Relaxed crystal structures

Os2As2TeSe (P21), relaxed in r2SCAN+rVV10:
{"group": "P2_1", "cell": {"a": 6.234, "b": 6.208, "c": 6.339, "beta": 112.97}, "sites": [["Os", "2a", 0.2722, -0.0128, 0.0372], ["Os", "2a", 0.7343, 0, 0.4513], ["Se", "2a", 0.3404, 0.3649, 0.9373], ["Te", "2a", 0.662, 0.6216, 0.5609], ["As", "2a", 0.1418, 0.6269, 0.1331], ["As", "2a", 0.8583, 0.3568, 0.3628]]}

Ir2As2TeSe (P21), relaxed in r2SCAN+rVV10:
{"group": "P2_1", "cell": {"a": 6.078, "b": 6.08, "c": 6.081, "beta": 89.11}, "sites": [["Ir", "2a", 0.9933, 0.993, 0.7382], ["Ir", "2a", 0.4899, 0.5102, 0.7552], ["As", "2a", 0.3814, 0.3826, 0.134], ["As", "2a", 0.8759, 0.125, 0.376], ["Se", "2a", 0.6178, 0.6201, 0.3681], ["Te", "2a", 0.121, 0.8818, 0.1288]]}

Fe2Ti2TeSe (P-4m2), relaxed in r2SCAN+rVV10:
{"group": "P-4m2", "cell": {"a": 4.031, "c": 5.703}, "sites": [["Se", "1a", 0, 0, 0], ["Te", "1c", 0.5, 0.5, 0.5], ["Ti", "1b", 0.5, 0.5, 0], ["Ti", "1d", 0, 0, 0.5], ["Fe", "2g", 0, 0.5, 0.2424]]}

Os2Si2TeSe (P21), relaxed in PBEsol:
{"group": "P2_1", "cell": {"a": 5.481, "b": 6.286, "c": 6.059, "beta": 89.91}, "sites": [["Os", "2a", 0.7463, 0.0157, 0.6197], ["Os", "2a", 0.7384, 0, 0.1316], ["Si", "2a", 0.9399, 0.3544, 0.6242], ["Se", "2a", 0.5922, 0.6283, 0.623], ["Te", "2a", 0.9051, 0.3879, 0.1259], ["Si", "2a", 0.5488, 0.6674, 0.127]]}

Co2As2TeSe (P21), relaxed in r2SCAN+rVV10:
{"group": "P2_1", "cell": {"a": 5.845, "b": 5.851, "c": 5.85, "beta": 89.48}, "sites": [["Co", "2a", 0.9967, 0.992, 0.7375], ["Co", "2a", 0.4901, 0.5055, 0.751], ["As", "2a", 0.3784, 0.3776, 0.1325], ["As", "2a", 0.8721, 0.1273, 0.3805], ["Se", "2a", 0.6228, 0.622, 0.3725], ["Te", "2a", 0.1255, 0.8741, 0.1239]]}

Ir8As8Te3Se5 (R3), relaxed in r2SCAN+rVV10:
{"group": "R3", "cell": {"a": 8.537, "c": 21.024}, "sites": [["Ir", "3a", 0, 0, 0.996], ["Ir", "3a", 0, 0, 0.5008], ["Ir", "9b", 0.8415, 0.6682, 0.1718], ["Ir", "9b", 0.8451, 0.6727, 0.6691], ["As", "3a", 0, 0, 0.1946], ["As", "3a", 0, 0, 0.6922], ["As", "9b", 0.335, 0.4183, 0.1073], ["As", "9b", 0.3222, 0.4113, 0.6046], ["Se", "3a", 0, 0, 0.3114], ["Se", "3a", 0, 0, 0.8116], ["Te", "9b", 0.0082, 0.2542, 0.0659], ["Se", "9b", 0.0068, 0.2533, 0.5663]]}

Ir8As8Te3Se5 (P1), relaxed in r2SCAN+rVV10:
{"group": "P1", "cell": {"a": 12.121, "b": 6.045, "c": 6.043, "alpha": 89.78, "beta": 90.18, "gamma": 90.19}, "sites": [["Ir", "1a", 0.004, 0.992, 0.008], ["Ir", "1a", 0.0041, 0.5066, 0.5085], ["Ir", "1a", 0.2463, 0.0095, 0.5083], ["Ir", "1a", 0.2431, 0.4885, 0.0075], ["Ir", "1a", 0.5137, 0.9882, 0.0024], ["Ir", "1a", 0.5143, 0.5038, 0.5075], ["Ir", "1a", 0.7524, 0.005, 0.5067], ["Ir", "1a", 0.7545, 0.4909, 0.0072], ["As", "1a", 0.1841, 0.3742, 0.3792], ["As", "1a", 0.0607, 0.6204, 0.8848], ["As", "1a", 0.1844, 0.1235, 0.877], ["As", "1a", 0.0624, 0.8794, 0.3854], ["As", "1a", 0.697, 0.3773, 0.3831], ["As", "1a", 0.5743, 0.6217, 0.8777], ["As", "1a", 0.6968, 0.1196, 0.8828], ["As", "1a", 0.5698, 0.8767, 0.3818], ["Te", "1a", 0.3121, 0.6138, 0.6217], ["Te", "1a", 0.447, 0.3784, 0.1194], ["Te", "1a", 0.3106, 0.8816, 0.1204], ["Se", "1a", 0.4504, 0.1127, 0.6189], ["Se", "1a", 0.8122, 0.6156, 0.6206], ["Se", "1a", 0.9458, 0.3812, 0.1212], ["Se", "1a", 0.8117, 0.8808, 0.1209], ["Se", "1a", 0.9454, 0.1157, 0.6207]]}
